Relaxed surfaces of CaLa3Rh4O14 (Pmna)

Miller indices refer to the conventional cell with roughly a = 7.3 Å, b = 7.3 Å, c = 10.4 Å. A slab's termination, or an adsorbate's site, needn't be the most stable one. Unless it was free, the lattice is the bulk crystal's, which may come from another functional.

A (101) slab (4 Ca, 12 La, 56 O and 16 Rh atoms), relaxed in r2SCAN with the first 36 atoms held:
88
Lattice="7.2962 0 0 0 12.7282 0 0 0 26.2075" pbc="T T F"
Rh 1.843 3.123 11.319
La 5.591 3.135 11.328
Ca 0.018 6.293 11.304
La 3.64 6.304 11.312
La 1.705 9.499 11.328
Rh 5.453 9.487 11.319
La 3.656 12.668 11.312
Ca 7.278 12.657 11.304
O 5.527 0.986 12.056
O 1.77 7.35 12.056
O 1.816 1.435 12.375
O 0.405 4.019 12.365
O 3.325 3.966 12.362
O 5.48 7.799 12.375
O 3.971 10.33 12.362
O 6.891 10.383 12.365
O 5.486 3.507 13.849
O 6.885 6.072 13.832
O 1.81 9.871 13.849
O 0.411 12.436 13.832
O 3.966 6.097 13.877
O 3.331 12.461 13.877
Rh 1.843 0.991 14.316
La 5.591 1.003 14.324
Rh 3.638 4.178 14.327
Rh 7.295 4.179 14.327
La 1.705 7.367 14.324
Rh 5.453 7.355 14.316
Rh 0.001 10.543 14.327
Rh 3.658 10.542 14.327
O 0.405 2.272 14.82
O 3.325 2.253 14.77
O 1.805 4.824 14.786
O 3.971 8.617 14.77
O 6.891 8.636 14.82
O 5.491 11.188 14.786
O 1.838 1.46 7.952
O 0.41 3.956 7.983
O 3.284 3.971 7.994
O 5.458 7.824 7.952
O 4.012 10.335 7.993
O 6.886 10.321 7.983
La 5.523 5.282 8.177
La 1.773 11.646 8.177
Rh 0.082 2.104 8.45
Rh 3.596 2.12 8.445
Rh 1.838 5.174 8.449
Rh 3.7 8.484 8.445
Rh 7.214 8.468 8.45
Rh 5.458 11.538 8.449
O 3.941 0.127 8.739
O 6.977 0.13 8.664
O 5.499 2.796 8.742
O 0.319 6.494 8.663
O 3.355 6.491 8.74
O 1.797 9.16 8.742
O 0.385 2.186 10.337
O 3.364 2.27 10.346
O 1.8 4.864 10.339
O 6.911 8.55 10.337
O 3.932 8.634 10.346
O 5.496 11.228 10.339
O 5.527 5.279 10.377
O 1.769 11.643 10.377
O 1.83 0.566 16.222
O 6.906 4.339 16.241
O 3.945 4.382 16.243
O 5.466 6.93 16.222
O 0.39 10.703 16.241
O 3.351 10.746 16.243
O 5.526 0.998 16.628
O 1.77 7.362 16.628
La 3.575 2.041 17.344
Ca 0.056 2.073 17.263
La 3.722 8.404 17.344
Ca 7.241 8.438 17.264
La 1.708 5.169 17.407
Rh 5.43 5.232 17.356
La 5.588 11.533 17.407
Rh 1.866 11.596 17.356
O 1.787 3.084 18.144
O 5.509 9.448 18.144
O 5.45 3.608 18.236
O 3.975 6.061 18.233
O 6.823 6.087 18.241
O 1.846 9.972 18.236
O 3.321 12.425 18.233
O 0.473 12.451 18.24

A (101) slab (4 Ca, 12 La, 56 O and 16 Rh atoms), relaxed in r2SCAN with the first 36 atoms held:
88
Lattice="7.2962 0 0 0 12.7282 0 0 0 26.2061" pbc="T T F"
O 5.486 3.507 11.404
O 3.966 6.097 11.431
O 6.885 6.072 11.386
O 1.81 9.871 11.404
O 0.411 12.436 11.386
O 3.331 12.461 11.431
Rh 1.843 0.991 11.87
La 5.591 1.003 11.878
Rh 3.638 4.178 11.881
Rh 7.295 4.179 11.881
La 1.705 7.367 11.878
Rh 5.453 7.355 11.87
Rh 0.001 10.543 11.881
Rh 3.658 10.542 11.881
O 3.325 2.253 12.324
O 1.805 4.824 12.34
O 3.971 8.617 12.324
O 5.491 11.188 12.34
O 0.405 2.272 12.374
O 6.891 8.636 12.374
O 1.822 0.558 13.833
O 6.885 4.332 13.832
O 3.966 4.383 13.841
O 5.475 6.922 13.833
O 0.411 10.696 13.832
O 3.331 10.747 13.841
O 5.525 1 14.147
O 1.771 7.364 14.147
Ca 0.018 2.016 14.87
La 3.64 2.027 14.878
La 1.705 5.221 14.894
Rh 5.453 5.209 14.886
La 3.656 8.391 14.878
Ca 7.278 8.38 14.87
Rh 1.843 11.573 14.886
La 5.591 11.585 14.894
O 0.475 2.268 7.958
O 3.318 2.293 7.97
O 1.845 4.745 7.956
O 6.821 8.632 7.958
O 3.978 8.657 7.97
O 5.451 11.109 7.956
O 5.508 5.263 8.057
O 1.789 11.628 8.057
Rh 1.862 3.123 8.844
La 5.585 3.179 8.804
La 3.714 6.299 8.845
La 1.711 9.543 8.804
Rh 5.434 9.487 8.844
La 3.583 12.663 8.845
Ca 7.252 6.258 8.926
Ca 0.044 12.622 8.926
O 5.528 0.982 9.575
O 1.769 7.346 9.575
O 1.826 1.416 9.975
O 0.387 4.013 9.96
O 3.342 3.971 9.959
O 5.47 7.78 9.975
O 3.954 10.335 9.959
O 6.909 10.377 9.96
O 1.766 3.068 15.825
O 5.531 9.432 15.825
O 5.502 3.466 15.854
O 3.935 6.067 15.859
O 6.906 6.154 15.871
O 1.794 9.83 15.854
O 3.361 12.431 15.859
O 0.39 12.518 15.871
O 3.94 1.847 17.458
O 1.797 5.546 17.454
O 3.356 8.211 17.458
O 5.5 11.91 17.454
O 6.977 1.843 17.552
O 0.319 8.207 17.552
Rh 5.46 3.161 17.737
Rh 1.836 9.525 17.737
Rh 3.701 6.22 17.761
Rh 7.212 6.235 17.764
Rh 0.084 12.599 17.764
Rh 3.595 12.584 17.761
La 1.773 3.056 18.025
La 5.523 9.42 18.025
O 4.014 4.364 18.197
O 6.884 4.378 18.218
O 0.412 10.742 18.218
O 3.282 10.728 18.197
O 1.841 0.512 18.268
O 5.456 6.876 18.268

A (011) slab (4 Ca, 12 La, 56 O and 16 Rh atoms, net moment 0.1 μB), relaxed in r2SCAN with the first 36 atoms held:
88
Lattice="7.3787 0 0 0 12.6806 0 0 0 26.141" pbc="T T F"
La 1.851 3.05 11.199
La 5.528 3.05 11.199
Rh 0 6.287 11.286
La 3.689 6.3 11.279
Ca 0 12.646 11.263
Rh 3.689 12.633 11.296
La 1.839 9.528 11.394
La 5.54 9.528 11.394
O 0 2.014 12.008
O 3.689 8.416 12.095
O 3.689 1.667 12.301
O 1.479 5.409 12.304
O 5.9 5.409 12.304
O 0 8.023 12.324
O 2.188 11.841 12.354
O 5.19 11.841 12.354
O 2.212 3.31 13.787
O 5.167 3.31 13.787
O 3.689 5.858 13.839
O 0 12.19 13.827
O 1.506 9.661 13.88
O 5.872 9.661 13.88
La 0 2.068 14.276
Rh 3.689 2.057 14.286
Rh 1.851 5.219 14.256
Rh 5.528 5.219 14.256
Rh 0 8.39 14.277
Ca 3.689 8.425 14.276
Rh 1.839 11.581 14.287
Rh 5.54 11.581 14.287
O 0 4.589 14.726
O 1.501 7.127 14.665
O 5.878 7.127 14.665
O 3.689 10.926 14.722
O 2.211 0.803 14.768
O 5.168 0.803 14.768
O 2.254 11.805 7.945
O 5.125 11.805 7.945
O 3.689 1.648 8.038
O 1.459 5.466 7.998
O 5.92 5.466 7.998
O 0 7.954 7.987
Ca 3.689 4.205 8.206
La 0 10.542 8.176
Rh 1.916 0.973 8.411
Rh 5.463 0.973 8.411
Rh 0 4.265 8.406
Rh 1.779 7.309 8.448
Rh 5.6 7.309 8.448
Rh 3.689 10.6 8.433
O 0 0.322 8.56
O 1.53 2.939 8.654
O 5.849 2.939 8.654
O 3.689 6.659 8.713
O 2.148 9.295 8.727
O 5.231 9.295 8.727
O 2.131 0.729 10.295
O 5.247 0.729 10.295
O 0 4.546 10.302
O 1.504 7.194 10.339
O 5.875 7.194 10.339
O 3.689 10.884 10.338
O 3.689 4.174 10.38
O 0 10.585 10.374
O 3.689 2.425 16.228
O 2.181 4.959 16.166
O 5.198 4.959 16.166
O 0 8.782 16.187
O 1.491 11.392 16.219
O 5.887 11.392 16.219
O 3.689 8.376 16.504
O 0 2.092 16.592
Ca 0 4.229 17.174
La 1.807 7.217 17.213
La 5.572 7.217 17.213
La 3.689 10.532 17.199
Rh 3.689 4.145 17.302
Rh 0 10.495 17.31
La 1.87 1.007 17.357
La 5.508 1.007 17.357
O 0 6.232 18.034
O 3.689 5.842 18.142
O 3.689 12.611 18.145
O 2.271 3.366 18.209
O 5.108 3.366 18.209
O 1.438 9.668 18.175
O 5.941 9.668 18.175
O 0 12.173 18.204

A (100) slab (4 Ca, 12 La, 56 O and 16 Rh atoms), relaxed in r2SCAN:
88
Lattice="7.2962 0 0 0 10.3712 0 0 0 31.1295" pbc="T T F"
O 6.889 1.52 7.778
O 3.905 1.425 7.939
La 1.806 2.772 8.184
Rh 5.455 2.499 8.422
O 4.04 3.862 8.706
O 6.891 3.879 8.723
O 1.724 1.363 9.845
O 5.5 9.111 9.877
La 3.65 10.269 9.907
O 1.822 4.331 10.021
O 5.483 1.73 10.149
O 1.818 8.602 10.131
Ca 7.289 10.323 10.129
Rh 3.721 5.07 10.175
Rh 7.231 5.057 10.199
O 5.484 5.812 10.153
O 0.391 6.46 11.547
O 3.328 6.494 11.525
O 3.958 3.84 11.63
O 6.947 3.876 11.677
La 5.566 7.78 11.711
La 1.777 2.5 11.907
Rh 5.466 2.579 11.94
Rh 1.847 7.816 11.853
O 3.981 1.25 12.213
O 0.364 9.105 12.241
O 3.352 9.059 12.242
O 6.924 1.259 12.258
Rh 3.655 0.001 13.716
Rh 7.29 0.006 13.744
O 1.78 3.904 13.695
Ca 0.012 5.227 13.733
O 5.523 6.5 13.665
O 1.828 7.072 13.705
O 5.487 9.572 13.689
O 1.816 0.801 13.751
O 5.458 3.383 13.764
La 3.638 5.242 13.774
O 3.968 1.332 15.182
O 6.888 1.284 15.226
O 0.396 9.134 15.238
O 3.343 9.086 15.2
La 5.598 7.826 15.515
La 1.698 2.64 15.616
Rh 5.447 2.604 15.566
Rh 1.85 7.79 15.565
O 3.954 3.9 15.931
O 6.901 3.948 15.893
O 0.409 6.47 15.905
O 3.329 6.518 15.949
Ca 7.284 0.041 17.398
La 3.658 0.057 17.357
O 5.469 1.887 17.426
O 1.809 4.386 17.442
Rh 0.007 5.192 17.388
Rh 3.642 5.187 17.416
O 5.48 5.987 17.381
O 1.839 8.569 17.367
O 5.516 9.09 17.436
O 1.773 1.315 17.466
O 3.945 3.873 18.889
O 6.932 3.92 18.891
O 0.373 6.445 18.873
O 3.316 6.435 18.918
La 5.52 7.686 19.225
Rh 1.831 7.765 19.191
Rh 5.45 2.631 19.278
La 1.73 2.595 19.421
O 3.339 9.026 19.501
O 0.349 9.062 19.454
O 3.969 1.309 19.606
O 6.906 1.274 19.584
Rh 0.065 10.243 20.932
O 1.813 0.627 20.978
O 5.479 3.416 21
Ca 0.008 5.139 21.003
O 1.815 6.916 20.981
Rh 3.575 10.256 20.957
O 5.474 9.517 21.111
La 3.647 5.084 21.224
O 1.797 3.926 21.255
O 5.572 6.549 21.286
O 3.256 9.048 22.425
O 0.406 9.065 22.408
Rh 1.842 7.685 22.708
La 5.491 7.958 22.947
O 3.391 6.611 23.192
O 0.407 6.705 23.352

A (010) slab (4 Ca, 12 La, 56 O and 16 Rh atoms), relaxed in r2SCAN:
88
Lattice="7.3787 0 0 0 10.3712 0 0 0 30.8675" pbc="T T F"
O 2.173 4.035 7.894
O 5.205 4.035 7.894
La 0 5.402 8.189
Rh 3.689 5.098 8.371
O 2.272 6.491 8.624
O 5.106 6.491 8.624
O 3.689 1.299 9.849
O 0 7.067 9.844
O 0 4.026 9.864
O 0 0.906 10.02
La 1.848 2.506 9.986
La 5.53 2.506 9.986
O 3.689 4.309 10.089
Rh 1.921 7.668 10.1
Rh 5.458 7.668 10.1
O 3.689 8.385 10.189
O 1.506 9.126 11.388
O 5.873 9.126 11.388
O 2.126 6.373 11.482
O 5.253 6.373 11.482
Ca 3.689 10.352 11.635
Rh 0 0.052 11.757
Ca 0 5.054 11.849
Rh 3.689 5.162 11.841
O 1.531 1.261 12.185
O 5.848 1.261 12.185
O 2.178 3.877 12.171
O 5.201 3.877 12.171
O 0 6.457 13.548
O 3.689 9.128 13.507
O 3.689 1.833 13.595
Rh 1.848 2.594 13.619
Rh 5.531 2.594 13.619
O 0 3.358 13.606
O 3.689 6.004 13.631
La 1.832 7.823 13.555
La 5.546 7.823 13.555
O 0 9.609 13.579
O 1.492 1.322 15.105
O 5.887 1.322 15.105
O 2.199 3.902 15.099
O 5.18 3.902 15.099
Rh 0 0.01 15.425
La 3.689 0.042 15.393
Rh 3.689 5.196 15.442
La 0 5.227 15.475
O 2.198 6.507 15.763
O 5.181 6.507 15.763
O 1.491 9.088 15.768
O 5.888 9.088 15.768
O 0 0.818 17.237
Rh 1.842 7.779 17.248
Rh 5.537 7.779 17.248
O 3.689 1.272 17.32
La 1.857 2.637 17.313
La 5.522 2.637 17.313
O 3.689 4.424 17.289
O 0 7.018 17.272
O 3.689 8.543 17.262
O 0 3.943 17.361
O 2.159 6.446 18.683
O 5.22 6.446 18.683
O 1.511 9.062 18.697
O 5.867 9.062 18.697
Ca 3.689 10.24 19.018
Rh 0 10.348 19.027
Rh 3.689 5.238 19.11
Ca 0 5.166 19.233
O 1.564 1.187 19.386
O 5.815 1.187 19.386
O 2.183 3.94 19.48
O 5.195 3.94 19.48
O 0 3.199 20.679
Rh 1.769 2.483 20.767
Rh 5.61 2.483 20.767
O 3.689 6.091 20.848
O 0 9.495 20.778
La 1.841 7.691 20.882
La 5.537 7.691 20.882
O 3.689 1.881 21.024
O 0 6.484 21.019
O 3.689 9.211 21.003
O 1.417 1.305 22.244
O 5.962 1.305 22.244
Rh 0 10.283 22.497
La 3.689 0.216 22.679
O 1.516 9.221 22.973
O 5.863 9.221 22.973
